Relaxed crystal structures

BaCa2O3 (I4/mmm), relaxed in r2SCAN:
{"group": "I4/mmm", "cell": {"a": 3.633, "c": 15.176}, "sites": [["Ba", "2a", 0, 0, 0], ["Ca", "4e", 0, 0, 0.3268], ["O", "2b", 0, 0, 0.5], ["O", "4e", 0, 0, 0.1776]]}

BaCa2O3 (P63/mmc), relaxed in r2SCAN:
{"group": "P6_3/mmc", "cell": {"a": 3.521, "c": 17.686}, "sites": [["Ba", "2b", 0, 0, 0.25], ["O", "4f", "1/3", "2/3", 0.1527], ["Ca", "4f", "1/3", "2/3", 0.5766], ["O", "2a", 0, 0, 0]]}

BaCa2O3 (P-3m1), relaxed in r2SCAN:
{"group": "P-3m1", "cell": {"a": 3.525, "c": 105.953}, "sites": [["O", "1a", 0, 0, 0], ["Ba", "2d", "1/3", "2/3", 0.0161], ["Ba", "2d", "2/3", "1/3", 0.0484], ["Ba", "2d", "1/3", "2/3", 0.0807], ["Ba", "2d", "2/3", "1/3", 0.113], ["Ba", "2d", "1/3", "2/3", 0.1453], ["Ba", "2d", "2/3", "1/3", 0.1776], ["O", "2c", 0, 0, 0.0323], ["O", "2c", 0, 0, 0.0646], ["O", "2c", 0, 0, 0.0969], ["O", "2c", 0, 0, 0.1291], ["O", "2c", 0, 0, 0.1614], ["O", "2c", 0, 0, 0.1938], ["Ca", "2d", "1/3", "2/3", 0.2065], ["O", "2d", "2/3", "1/3", 0.2193], ["Ca", "2c", 0, 0, 0.232], ["O", "2d", "1/3", "2/3", 0.2448], ["Ca", "2d", "2/3", "1/3", 0.2575], ["O", "2c", 0, 0, 0.2703], ["Ca", "2d", "1/3", "2/3", 0.2831], ["O", "2d", "2/3", "1/3", 0.2958], ["Ca", "2c", 0, 0, 0.3086], ["O", "2d", "1/3", "2/3", 0.3213], ["Ca", "2d", "2/3", "1/3", 0.3341], ["O", "2c", 0, 0, 0.3469], ["Ca", "2d", "1/3", "2/3", 0.3596], ["O", "2d", "2/3", "1/3", 0.3724], ["Ca", "2c", 0, 0, 0.3852], ["O", "2d", "1/3", "2/3", 0.3979], ["Ca", "2d", "2/3", "1/3", 0.4107], ["O", "2c", 0, 0, 0.4234], ["Ca", "2d", "1/3", "2/3", 0.4362], ["O", "2d", "2/3", "1/3", 0.449], ["Ca", "2c", 0, 0, 0.4617], ["O", "2d", "1/3", "2/3", 0.4745], ["Ca", "2d", "2/3", "1/3", 0.4872], ["O", "1b", 0, 0, 0.5]]}

BaCa2O3 (P3), relaxed in r2SCAN:
{"group": "P3", "cell": {"a": 6.805, "c": 29.914}, "sites": [["O", "1a", 0, 0, 0], ["O", "3d", 0.4805, -0.0037, 0.0067], ["Ca", "1b", "1/3", "2/3", 0.0465], ["Ca", "3d", 0.8342, 0.1672, 0.0477], ["O", "1c", "2/3", "1/3", 0.097], ["O", "3d", 0.1657, 0.8351, 0.0974], ["Ca", "1a", 0, 0, 0.1404], ["Ca", "3d", 0.5, -0.0004, 0.1398], ["O", "1b", "1/3", "2/3", 0.1896], ["O", "3d", 0.8332, 0.1668, 0.1898], ["Ca", "1c", "2/3", "1/3", 0.2324], ["Ca", "3d", 0.1669, 0.8331, 0.2325], ["O", "1a", 0, 0, 0.2823], ["O", "3d", 0.5, 0.0001, 0.2822], ["Ca", "1b", "1/3", "2/3", 0.3254], ["Ca", "3d", 0.8333, 0.1667, 0.3248], ["O", "1c", "2/3", "1/3", 0.3746], ["O", "3d", 0.1677, 0.8326, 0.3748], ["Ca", "1a", 0, 0, 0.4166], ["Ca", "3d", 0.5028, 0.005, 0.4177], ["O", "1b", "1/3", "2/3", 0.4688], ["O", "3d", 0.8374, 0.1659, 0.4665], ["Ca", "1c", "2/3", "1/3", 0.5212], ["Ca", "3d", 0.1689, 0.8338, 0.5076], ["O", "3d", 0.3846, 0.0337, 0.563], ["Ba", "3d", 0.666, 0.0028, 0.6224], ["O", "1a", 0, 0, 0.6698], ["O", "1b", "1/3", "2/3", 0.6695], ["O", "1c", "2/3", "1/3", 0.6698], ["Ba", "3d", 0.3337, -0.0001, 0.7297], ["O", "3d", 0.6709, -0.0005, 0.7768], ["Ba", "1a", 0, 0, 0.8358], ["Ba", "1b", "1/3", "2/3", 0.8368], ["Ba", "1c", "2/3", "1/3", 0.838], ["O", "3d", 0.3395, -0.0009, 0.8841], ["Ba", "3d", 0.6845, 0.9907, 0.9436]]}

BaCa2O3 (P3), relaxed in r2SCAN:
{"group": "P3", "cell": {"a": 6.783, "c": 30.066}, "sites": [["O", "1a", 0, 0, 0.007], ["O", "3d", 0.5017, 0.0014, -0.0031], ["Ca", "1b", "1/3", "2/3", 0.0438], ["Ca", "3d", 0.8333, 0.1677, 0.0406], ["O", "1c", "2/3", "1/3", 0.0913], ["O", "3d", 0.1688, 0.8311, 0.0914], ["Ca", "1a", 0, 0, 0.1328], ["Ca", "3d", 0.5005, 0.001, 0.134], ["O", "1b", "1/3", "2/3", 0.1838], ["O", "3d", 0.8334, 0.1666, 0.1834], ["Ca", "1c", "2/3", "1/3", 0.2261], ["Ca", "3d", 0.1664, 0.8336, 0.2258], ["O", "1a", 0, 0, 0.2756], ["O", "3d", 0.5, 0.0001, 0.2758], ["Ca", "1b", "1/3", "2/3", 0.3176], ["Ca", "3d", 0.8335, 0.1664, 0.3183], ["O", "1c", "2/3", "1/3", 0.3683], ["O", "3d", 0.1654, 0.8343, 0.3678], ["Ca", "1a", 0, 0, 0.4114], ["Ca", "3d", 0.4968, -0.0051, 0.4099], ["O", "1b", "1/3", "2/3", 0.4558], ["O", "3d", 0.837, 0.1687, 0.4616], ["Ca", "1c", "2/3", "1/3", 0.4967], ["Ca", "3d", 0.1597, 0.8279, 0.5054], ["O", "1a", 0, 0, 0.5477], ["O", "1b", "1/3", "2/3", 0.5512], ["O", "1c", "2/3", "1/3", 0.5672], ["Ba", "3d", 0.3388, 1.0045, 0.6149], ["O", "3d", 0.6664, 0.0029, 0.6625], ["Ba", "1a", 0, 0, 0.7222], ["Ba", "1b", "1/3", "2/3", 0.7217], ["Ba", "1c", "2/3", "1/3", 0.7219], ["O", "3d", 0.3329, -0.0013, 0.7691], ["Ba", "3d", 0.6626, 0.0003, 0.8298], ["O", "3d", 0.3285, -0.0029, 0.8784], ["Ba", "1a", 0, 0, 0.9306], ["Ba", "1b", "1/3", "2/3", 0.9402], ["Ba", "1c", "2/3", "1/3", 0.9415]]}

BaCa2O3 (P1), relaxed in r2SCAN:
{"group": "P1", "cell": {"a": 6.806, "b": 6.807, "c": 29.953, "alpha": 91.6, "beta": 87.89, "gamma": 120.02}, "sites": [["O", "1a", 0, 0, 0.003], ["O", "1a", 0.4989, -0.0009, 0.0133], ["O", "1a", 0.002, 0.4991, 0.003], ["O", "1a", 0.4988, 0.4966, 0.003], ["Ca", "1a", 0.3278, 0.6669, 0.0472], ["Ca", "1a", 0.8273, 0.6678, 0.0506], ["Ca", "1a", 0.3268, 0.1676, 0.0472], ["Ca", "1a", 0.8285, 0.1685, 0.0472], ["O", "1a", 0.6564, 0.3416, 0.0978], ["O", "1a", 0.1542, 0.3371, 0.0977], ["O", "1a", 0.6565, 0.8349, 0.0978], ["O", "1a", 0.1497, 0.8348, 0.0978], ["Ca", "1a", -0.0178, 0.0071, 0.1409], ["Ca", "1a", 0.4819, 0.0061, 0.1397], ["Ca", "1a", -0.0177, 0.5057, 0.1408], ["Ca", "1a", 0.4808, 0.5056, 0.1408], ["O", "1a", 0.3086, 0.6758, 0.1901], ["O", "1a", 0.8084, 0.6756, 0.1905], ["O", "1a", 0.3086, 0.1753, 0.1901], ["O", "1a", 0.8082, 0.1753, 0.1901], ["Ca", "1a", 0.6359, 0.3444, 0.2329], ["Ca", "1a", 0.1363, 0.3448, 0.2331], ["Ca", "1a", 0.6357, 0.8444, 0.233], ["Ca", "1a", 0.1364, 0.8446, 0.233], ["O", "1a", -0.0371, 0.0144, 0.2826], ["O", "1a", 0.4627, 0.0141, 0.2826], ["O", "1a", -0.0373, 0.5137, 0.2825], ["O", "1a", 0.4624, 0.5137, 0.2825], ["Ca", "1a", 0.2899, 0.6827, 0.3258], ["Ca", "1a", 0.7904, 0.6831, 0.3254], ["Ca", "1a", 0.2902, 0.1831, 0.3253], ["Ca", "1a", 0.7906, 0.1832, 0.3251], ["O", "1a", 0.617, 0.3532, 0.3748], ["O", "1a", 0.118, 0.3539, 0.375], ["O", "1a", 0.616, 0.851, 0.3749], ["O", "1a", 0.1168, 0.8516, 0.3752], ["Ca", "1a", -0.0561, 0.0241, 0.4173], ["Ca", "1a", 0.4489, 0.0259, 0.4173], ["Ca", "1a", -0.0608, 0.5162, 0.4184], ["Ca", "1a", 0.4462, 0.5192, 0.4184], ["O", "1a", 0.273, 0.693, 0.4679], ["O", "1a", 0.7699, 0.6938, 0.4684], ["O", "1a", 0.2673, 0.1878, 0.467], ["O", "1a", 0.7733, 0.1897, 0.4658], ["Ca", "1a", 0.5797, 0.3396, 0.5202], ["Ca", "1a", 0.1139, 0.3717, 0.5116], ["Ca", "1a", 0.5966, 0.8589, 0.5085], ["Ca", "1a", 0.1029, 0.8607, 0.5046], ["O", "1a", 0.2863, 0.0299, 0.564], ["O", "1a", 0.8497, 0.3133, 0.5641], ["O", "1a", 0.4713, 0.5776, 0.5566], ["Ba", "1a", 0.549, 0.9822, 0.6215], ["Ba", "1a", 0.8907, 0.641, 0.6229], ["Ba", "1a", 0.2213, 0.309, 0.623], ["O", "1a", 0.8723, 0.9718, 0.6688], ["O", "1a", 0.2016, 0.6492, 0.67], ["O", "1a", 0.5508, 0.3185, 0.6695], ["Ba", "1a", 0.2036, 0.9826, 0.73], ["Ba", "1a", 0.8691, 0.316, 0.7298], ["Ba", "1a", 0.5389, 0.6534, 0.7293], ["O", "1a", 0.5295, 0.9858, 0.7764], ["O", "1a", 0.8628, 0.6529, 0.7767], ["O", "1a", 0.1969, 0.3201, 0.7763], ["Ba", "1a", 0.8605, 0.9905, 0.8369], ["Ba", "1a", 0.1849, 0.6513, 0.8368], ["Ba", "1a", 0.5217, 0.3281, 0.8367], ["O", "1a", 0.185, 0.9898, 0.8835], ["O", "1a", 0.844, 0.3231, 0.8836], ["O", "1a", 0.5185, 0.6643, 0.8837], ["Ba", "1a", 0.5084, 0.9956, 0.9367], ["Ba", "1a", 0.8408, 0.6624, 0.9467], ["Ba", "1a", 0.1741, 0.3292, 0.948]]}

BaCa2O3 (Pnma), relaxed in r2SCAN:
{"group": "Pnma", "cell": {"a": 11.443, "b": 3.462, "c": 12.486}, "sites": [["Ba", "4c", 0.3041, 0.25, 0.5685], ["Ca", "4c", 0.0903, 0.25, 0.7867], ["Ca", "4c", 0.1699, 0.25, 0.3137], ["O", "4c", 0.0429, 0.25, 0.1739], ["O", "4c", 0.3121, 0.25, 0.1925], ["O", "4c", 0.2514, 0.25, 0.9009]]}

BaCa2O3 (Cmcm), relaxed in r2SCAN:
{"group": "Cmcm", "cell": {"a": 3.929, "b": 12.219, "c": 8.685}, "sites": [["Ba", "4c", 0, 0.7357, 0.25], ["Ca", "4a", 0, 0, 0], ["Ca", "4c", 0, 0.4783, 0.25], ["O", "8f", 0, 0.3769, 0.0472], ["O", "4c", 0, 0.0626, 0.25]]}

BaCa2O3 (P2/m), relaxed in r2SCAN:
{"group": "P2/m", "cell": {"a": 5.864, "b": 3.524, "c": 61.586, "beta": 87.81}, "sites": [["O", "1a", 0, 0, 0], ["O", "1e", 0.5, 0.5, 0], ["Ca", "2n", 0.158, 0.5, 0.0223], ["Ca", "2m", 0.658, 0, 0.0223], ["O", "2m", 0.316, 0, 0.0445], ["O", "2n", 0.816, 0.5, 0.0445], ["Ca", "2n", 0.474, 0.5, 0.0668], ["Ca", "2m", 0.974, 0, 0.0668], ["O", "2m", 0.632, 0, 0.089], ["O", "2n", 0.132, 0.5, 0.089], ["Ca", "2n", 0.79, 0.5, 0.1113], ["Ca", "2m", 0.29, 0, 0.1113], ["O", "2m", 0.9478, 0, 0.1335], ["O", "2n", 0.4481, 0.5, 0.1336], ["Ca", "2n", 0.1056, 0.5, 0.1558], ["Ca", "2m", 0.6064, 0, 0.1558], ["O", "2m", 0.2636, 0, 0.178], ["O", "2n", 0.7643, 0.5, 0.1781], ["Ca", "2n", 0.422, 0.5, 0.2001], ["Ca", "2m", 0.922, 0, 0.2006], ["O", "2m", 0.5781, 0, 0.2224], ["O", "2n", 0.0819, 0.5, 0.2228], ["Ca", "2n", 0.7302, 0.5, 0.2453], ["Ca", "2m", 0.2446, 0, 0.2444], ["O", "2m", 0.8955, 0, 0.2661], ["O", "2n", 0.3941, 0.5, 0.2678], ["Ca", "2n", 0.0625, 0.5, 0.2851], ["Ba", "2m", 0.5538, 0, 0.3015], ["O", "2m", 0.1156, 0, 0.3096], ["O", "2n", 0.5935, 0.5, 0.3346], ["Ba", "2n", 0.0355, 0.5, 0.3399], ["Ba", "2m", 0.5272, 0, 0.3687], ["O", "2m", 0.0943, 0, 0.3718], ["O", "2n", 0.5711, 0.5, 0.4013], ["Ba", "2n", 0.0151, 0.5, 0.4031], ["Ba", "2m", 0.504, 0, 0.4344], ["O", "2m", 0.0647, 0, 0.4353], ["O", "2n", 0.54, 0.5, 0.4672], ["Ba", "2n", -0.0041, 0.5, 0.4675], ["Ba", "1g", 0.5, 0, 0.5], ["O", "1c", 0, 0, 0.5]]}

BaCa2O3 (Pmma), relaxed in r2SCAN:
{"group": "Pmma", "cell": {"a": 6.733, "b": 3.496, "c": 49.336}, "sites": [["O", "2a", 0, 0, 0], ["Ca", "2f", 0.25, 0.5, 0], ["Ca", "4i", 0, 0, 0.0483], ["O", "2f", 0.25, 0.5, 0.0483], ["O", "2f", 0.75, 0.5, 0.0483], ["O", "4i", -0.0001, 0, 0.0966], ["Ca", "2f", 0.25, 0.5, 0.0966], ["Ca", "2f", 0.75, 0.5, 0.0966], ["Ca", "4i", -0.0002, 0, 0.1449], ["O", "2f", 0.25, 0.5, 0.1448], ["O", "2f", 0.75, 0.5, 0.1449], ["O", "4i", 0.0008, 0, 0.1933], ["Ca", "2f", 0.25, 0.5, 0.1929], ["Ca", "2f", 0.75, 0.5, 0.1933], ["Ca", "4i", 0.0115, 0, 0.2417], ["O", "2f", 0.25, 0.5, 0.2409], ["O", "2f", 0.75, 0.5, 0.2406], ["O", "4i", 0.9758, 0, 0.2918], ["Ca", "2f", 0.75, 0.5, 0.2845], ["Ba", "2f", 0.25, 0.5, 0.3074], ["Ba", "2e", 0.75, 0, 0.3421], ["O", "4j", -0.0028, 0.5, 0.362], ["Ba", "2e", 0.25, 0, 0.3834], ["Ba", "2f", 0.75, 0.5, 0.4091], ["O", "4i", -0.0007, 0, 0.4311], ["Ba", "2f", 0.25, 0.5, 0.4535], ["Ba", "2e", 0.75, 0, 0.4775], ["O", "2d", 0, 0.5, 0.5]]}

BaCa2O3 (Pmma), relaxed in r2SCAN:
{"group": "Pmma", "cell": {"a": 6.801, "b": 3.502, "c": 16.552}, "sites": [["O", "2a", 0, 0, 0], ["Ca", "2f", 0.25, 0.5, -0.0008], ["Ca", "4i", 0.0106, 0, 0.1443], ["O", "2f", 0.25, 0.5, 0.1432], ["O", "2f", 0.75, 0.5, 0.1409], ["O", "4i", 0.9751, 0, 0.2916], ["Ca", "2f", 0.75, 0.5, 0.2722], ["Ba", "2f", 0.25, 0.5, 0.3337], ["Ba", "2e", 0.75, 0, 0.446], ["O", "2d", 0, 0.5, 0.5]]}

BaCa2O3 (C2/m), relaxed in r2SCAN:
{"group": "C2/m", "cell": {"a": 14.776, "b": 3.507, "c": 44.537, "beta": 86.3}, "sites": [["O", "2a", 0, 0, 0], ["O", "4i", 0.3109, 0, 0.0245], ["O", "4i", 0.6219, 0, 0.049], ["O", "4i", 0.9328, 0, 0.0736], ["O", "4i", 0.2438, 0, 0.0981], ["O", "4i", 0.5549, 0, 0.1226], ["O", "4i", 0.8655, 0, 0.1472], ["O", "4i", 0.1766, 0, 0.1719], ["O", "4i", 0.4882, 0, 0.1959], ["O", "4i", 0.7977, 0, 0.2207], ["O", "4i", 0.1086, 0, 0.246], ["O", "4i", 0.4236, 0, 0.2685], ["O", "4i", 0.7261, 0, 0.2938], ["O", "4i", 0.5329, 0, 0.329], ["O", "4i", 0.322, 0, 0.3625], ["O", "4i", 0.117, 0, 0.3974], ["O", "4i", 0.9108, 0, 0.4312], ["O", "4i", 0.7059, 0, 0.4658], ["O", "2d", 0, 0.5, 0.5], ["Ca", "4i", 0.1555, 0, 0.0123], ["Ca", "4i", 0.4664, 0, 0.0368], ["Ca", "4i", 0.7774, 0, 0.0613], ["Ca", "4i", 0.0882, 0, 0.0858], ["Ca", "4i", 0.3993, 0, 0.1104], ["Ca", "4i", 0.7104, 0, 0.1348], ["Ca", "4i", 0.0208, 0, 0.1595], ["Ca", "4i", 0.3322, 0, 0.1842], ["Ca", "4i", 0.6443, 0, 0.2079], ["Ca", "4i", 0.951, 0, 0.2332], ["Ca", "4i", 0.2688, 0, 0.2593], ["Ca", "4i", 0.5765, 0, 0.2781], ["Ba", "4i", 0.8951, 0, 0.3193], ["Ba", "4i", 0.1635, 0, 0.3368], ["Ba", "4i", 0.4828, 0, 0.391], ["Ba", "4i", 0.7508, 0, 0.4029], ["Ba", "4i", 0.0732, 0, 0.4599], ["Ba", "4i", 0.3384, 0, 0.4714]]}

BaCa2O3 (C2/m), relaxed in r2SCAN:
{"group": "C2/m", "cell": {"a": 14.815, "b": 3.564, "c": 7.631, "beta": 104.67}, "sites": [["O", "2a", 0, 0, 0], ["O", "4i", 0.3376, 0, 0.136], ["O", "4i", 0.6645, 0, 0.2956], ["O", "2d", 0, 0.5, 0.5], ["Ca", "4i", 0.1738, 0, 0.0836], ["Ca", "4i", 0.5009, 0, 0.2028], ["Ba", "4i", 0.8517, 0, 0.4256]]}

BaCa2O3 (C2/m), relaxed in r2SCAN:
{"group": "C2/m", "cell": {"a": 14.795, "b": 3.537, "c": 15.281, "beta": 104.96}, "sites": [["O", "2a", 0, 0, 0], ["O", "4i", 0.3344, 0, 0.0727], ["O", "4i", 0.6708, 0, 0.1499], ["O", "4i", 0.0076, 0, 0.2173], ["O", "4i", 0.3364, 0, 0.293], ["O", "4i", 0.1773, 0, 0.3981], ["O", "2c", 0, 0, 0.5], ["Ca", "4i", 0.1679, 0, 0.0344], ["Ca", "4i", 0.5006, 0, 0.1109], ["Ca", "4i", 0.8437, 0, 0.1896], ["Ca", "4i", 0.1708, 0, 0.2461], ["Ba", "4i", 0.5287, 0, 0.3681], ["Ba", "4i", 0.8179, 0, 0.4237]]}

BaCa2O3 (P21/m), relaxed in r2SCAN:
{"group": "P2_1/m", "cell": {"a": 9.537, "b": 3.522, "c": 23.372, "beta": 101.45}, "sites": [["Ba", "2e", 0.0523, 0.25, 0.431], ["Ba", "2e", 0.2458, 0.25, 0.6625], ["Ba", "2e", 0.6449, 0.25, 0.4674], ["Ba", "2e", 0.6683, 0.25, 0.6461], ["Ca", "2e", 0.0083, 0.25, 0.2641], ["Ca", "2e", 0.2801, 0.25, 0.8171], ["Ca", "2e", 0.3557, 0.25, 0.9631], ["Ca", "2e", 0.4267, 0.25, 0.1081], ["Ca", "2e", 0.4899, 0.25, 0.2479], ["Ca", "2e", 0.7913, 0.25, 0.8147], ["Ca", "2e", 0.8584, 0.25, 0.9632], ["Ca", "2e", 0.9302, 0.25, 0.1115], ["O", "2e", 0.0344, 0.25, 0.8147], ["O", "2e", 0.1067, 0.25, 0.9626], ["O", "2e", 0.1435, 0.25, 0.5483], ["O", "2e", 0.1785, 0.25, 0.1096], ["O", "2e", 0.2515, 0.25, 0.2551], ["O", "2e", 0.344, 0.25, 0.4481], ["O", "2e", 0.5361, 0.25, 0.8156], ["O", "2e", 0.5506, 0.25, 0.3477], ["O", "2e", 0.607, 0.25, 0.9628], ["O", "2e", 0.6778, 0.25, 0.1088], ["O", "2e", 0.7445, 0.25, 0.252], ["O", "2e", 0.963, 0.25, 0.6619]]}
